Relaxed structures from a DFT study of one Y atom on free-standing monolayer 1H-MoS2 with two S vacancies, one in each face and as close as they can be

They can include metastable forms and reference structures, such as a clean host or a free molecule. Learned potentials proposed many of the starting structures, and made any amorphous part.

A slab (Mo27S52Y, net moment 1 μB), relaxed in r2SCAN+rVV10:
80
Lattice="14.2758 8.2421 0 -14.2758 8.2421 0 0 0 17" pbc="T T F"
S -4.753 2.745 6.64
S 1.537 2.697 6.598
S -1.557 2.759 6.576
S -9.508 5.491 6.634
S -3.173 5.496 6.644
S 0.001 5.508 6.633
S 9.526 5.501 6.643
S -11.177 8.227 6.599
S 11.154 8.23 6.594
S -1.59 8.253 6.65
S -3.16 11.006 6.649
S 0.001 10.994 6.637
S 3.174 10.989 6.644
S -1.577 13.782 6.591
S 1.612 13.754 6.574
S 4.741 2.737 6.651
S -6.341 5.499 6.652
S 3.166 5.47 6.652
S 6.343 5.491 6.658
S -7.958 8.249 6.652
S 1.592 8.245 6.651
S 4.765 8.234 6.66
S 7.954 8.246 6.651
S -4.765 8.251 6.659
S -6.351 10.991 6.657
S 6.353 10.982 6.651
Mo 1.442 0.841 8.116
Mo -1.487 0.926 8.074
Mo 0.052 14.726 8.068
Mo -3.16 3.648 8.184
Mo -0.011 3.644 8.161
Mo 3.142 3.623 8.195
Mo -6.337 3.661 8.204
Mo 6.333 3.657 8.212
Mo -7.939 6.413 8.201
Mo -4.754 6.411 8.209
Mo -1.585 6.412 8.197
Mo 1.584 6.404 8.2
Mo 4.752 6.396 8.212
Mo 7.945 6.413 8.204
Mo 11.148 6.436 8.162
Mo -9.571 9.153 8.196
Mo -6.362 9.16 8.212
Mo -3.17 9.173 8.209
Mo 0.002 9.166 8.203
Mo 3.175 9.162 8.209
Mo 6.36 9.153 8.211
Mo 9.562 9.165 8.19
Mo -4.751 11.916 8.203
Mo -1.559 11.938 8.187
Mo 1.578 11.924 8.182
Mo 4.759 11.907 8.198
Mo 3.147 14.654 8.161
S -1.529 2.648 9.717
S 1.496 2.617 9.724
S -4.737 2.743 9.746
S -0.002 5.472 9.737
S 9.559 5.519 9.737
S -11.268 8.233 9.724
S 11.263 8.267 9.725
S 0.006 11.01 9.744
S 4.735 13.748 9.737
S 1.524 13.836 9.716
S -1.487 13.857 9.722
S 4.727 2.73 9.753
S -6.347 5.497 9.759
S -3.161 5.476 9.752
S 3.154 5.459 9.755
S 6.349 5.493 9.764
S -7.973 8.245 9.756
S -4.762 8.249 9.762
S -1.585 8.245 9.758
S 1.586 8.241 9.758
S 4.763 8.237 9.763
S 7.972 8.247 9.754
S -6.345 10.995 9.763
S -3.149 11.021 9.752
S 3.161 11.01 9.751
S 6.348 10.991 9.759
Y -0.166 16.369 10.426

A slab (Mo27S52Y, net moment 1 μB), relaxed in r2SCAN+rVV10:
80
Lattice="14.2758 8.2421 0 -14.2758 8.2421 0 0 0 17" pbc="T T F"
S -1.551 2.731 6.593
S 1.551 2.737 6.59
S -4.755 2.765 6.64
S 4.754 2.766 6.638
S -9.509 5.51 6.634
S -0.001 5.505 6.643
S 9.505 5.509 6.633
S -11.106 8.233 6.574
S 11.106 8.233 6.576
S -7.93 8.263 6.645
S 7.928 8.264 6.645
S -1.568 13.826 6.597
S 1.562 13.829 6.598
S -6.335 5.514 6.652
S -3.165 5.494 6.652
S 3.163 5.497 6.65
S 6.332 5.514 6.651
S -4.749 8.262 6.66
S -1.585 8.267 6.658
S 1.582 8.268 6.658
S 4.747 8.264 6.66
S -6.345 11.005 6.652
S -3.156 11.029 6.652
S -0.001 11.031 6.651
S 3.152 11.031 6.652
S 6.343 11.006 6.653
Mo -12.728 9.096 8.067
Mo 12.729 9.088 8.072
Mo -0.007 14.837 8.114
Mo -3.156 3.642 8.19
Mo 0 3.634 8.162
Mo 3.156 3.645 8.188
Mo -6.34 3.679 8.205
Mo 6.337 3.679 8.204
Mo -7.933 6.431 8.198
Mo -4.747 6.421 8.211
Mo -1.582 6.419 8.204
Mo 1.58 6.419 8.204
Mo 4.745 6.423 8.21
Mo 7.93 6.431 8.198
Mo -11.118 6.454 8.16
Mo 11.113 6.451 8.16
Mo -9.538 9.177 8.183
Mo -6.348 9.175 8.209
Mo -3.164 9.192 8.213
Mo -0.001 9.192 8.212
Mo 3.161 9.193 8.213
Mo 6.346 9.176 8.21
Mo 9.536 9.176 8.184
Mo -4.755 11.932 8.2
Mo 4.752 11.933 8.201
Mo -1.567 11.974 8.195
Mo 1.562 11.975 8.195
S -1.529 2.617 9.723
S 1.53 2.621 9.721
S -4.744 2.752 9.746
S 4.743 2.753 9.745
S -9.54 5.531 9.737
S -0.001 5.468 9.738
S 9.535 5.53 9.737
S -11.221 8.268 9.716
S 11.218 8.264 9.717
S -1.518 13.902 9.723
S 1.511 13.906 9.723
S -6.345 5.513 9.76
S -3.157 5.478 9.754
S 3.155 5.479 9.753
S 6.342 5.513 9.759
S -7.955 8.263 9.752
S -4.753 8.262 9.763
S -1.583 8.261 9.764
S 1.58 8.261 9.764
S 4.75 8.263 9.763
S 7.952 8.263 9.752
S -6.344 11.012 9.759
S -3.151 11.045 9.755
S -0.002 11.047 9.752
S 3.148 11.046 9.756
S 6.341 11.012 9.76
Y 0.012 0.213 10.426

A slab (Mo27S52Y, net moment 1 μB), relaxed in r2SCAN+rVV10:
80
Lattice="14.2758 8.2421 0 -14.2758 8.2421 0 0 0 17" pbc="T T F"
S 8.829 5.228 6.412
S -1.558 3.083 6.811
S -4.743 2.784 6.906
S 6.09 5.467 6.932
S -3.165 5.663 6.916
S 7.871 8.299 6.865
S -4.754 8.368 6.948
S -6.609 10.85 6.871
S -3.04 11.412 6.923
S 3.076 5.449 7.048
S -6.332 5.557 6.965
S 0.028 5.65 6.992
S 11.056 7.984 6.978
S -7.998 8.219 7.045
S 4.697 8.255 7.009
S -1.558 8.421 6.975
S 6.329 11.011 6.985
S 4.597 2.692 7.054
S -9.469 5.494 7.097
S 1.599 8.332 7.053
S 0.123 11.129 7.104
S 3.199 11.052 7.102
S 1.436 2.508 7.159
S -11.124 8.183 7.173
S 1.712 13.84 7.257
S -1.122 14.028 7.281
Mo -3.46 13.794 7.487
Y -1.297 0.971 8.253
Mo 7.813 6.403 8.307
Mo -5.04 11.819 8.324
Mo -3.19 3.791 8.429
Mo 9.494 9.166 8.441
Mo 6.229 3.639 8.518
Mo -6.309 3.691 8.486
Mo -0.026 3.835 8.549
Mo -4.732 6.516 8.487
Mo -1.59 6.556 8.511
Mo 6.349 9.148 8.509
Mo -6.387 9.169 8.537
Mo -3.17 9.334 8.486
Mo 3.072 3.619 8.632
Mo -7.867 6.41 8.602
Mo 4.676 6.41 8.567
Mo 1.572 6.485 8.594
Mo 3.199 9.199 8.618
Mo 0.014 9.262 8.602
Mo 4.834 11.902 8.632
Mo -9.51 9.157 8.669
Mo 1.692 11.93 8.74
Mo -1.371 12.064 8.672
Mo -10.928 6.393 8.767
Mo -12.59 8.907 8.829
Mo 0.423 14.82 8.966
Mo -2.404 15.017 9.306
S -4.635 13.78 9.587
S -4.729 2.786 9.977
S -1.604 2.936 10.023
S 6.368 5.518 10.019
S -3.172 5.593 10.032
S 7.974 8.175 9.972
S -4.705 8.351 10.045
S -3.26 11.179 9.977
S -6.229 5.509 10.078
S -0.046 5.641 10.12
S 4.799 8.239 10.124
S -1.654 8.381 10.079
S -6.418 11.022 10.073
S 6.461 10.951 10.097
S 1.442 2.685 10.193
S 4.709 2.789 10.166
S -9.312 5.441 10.242
S 3.121 5.494 10.156
S -7.864 8.243 10.17
S 1.588 8.299 10.159
S 3.291 10.968 10.235
S 11.099 8.596 10.315
S 0.058 10.994 10.25
S -10.982 8.214 10.365
S 1.882 13.731 10.424
S -1.095 13.736 10.588
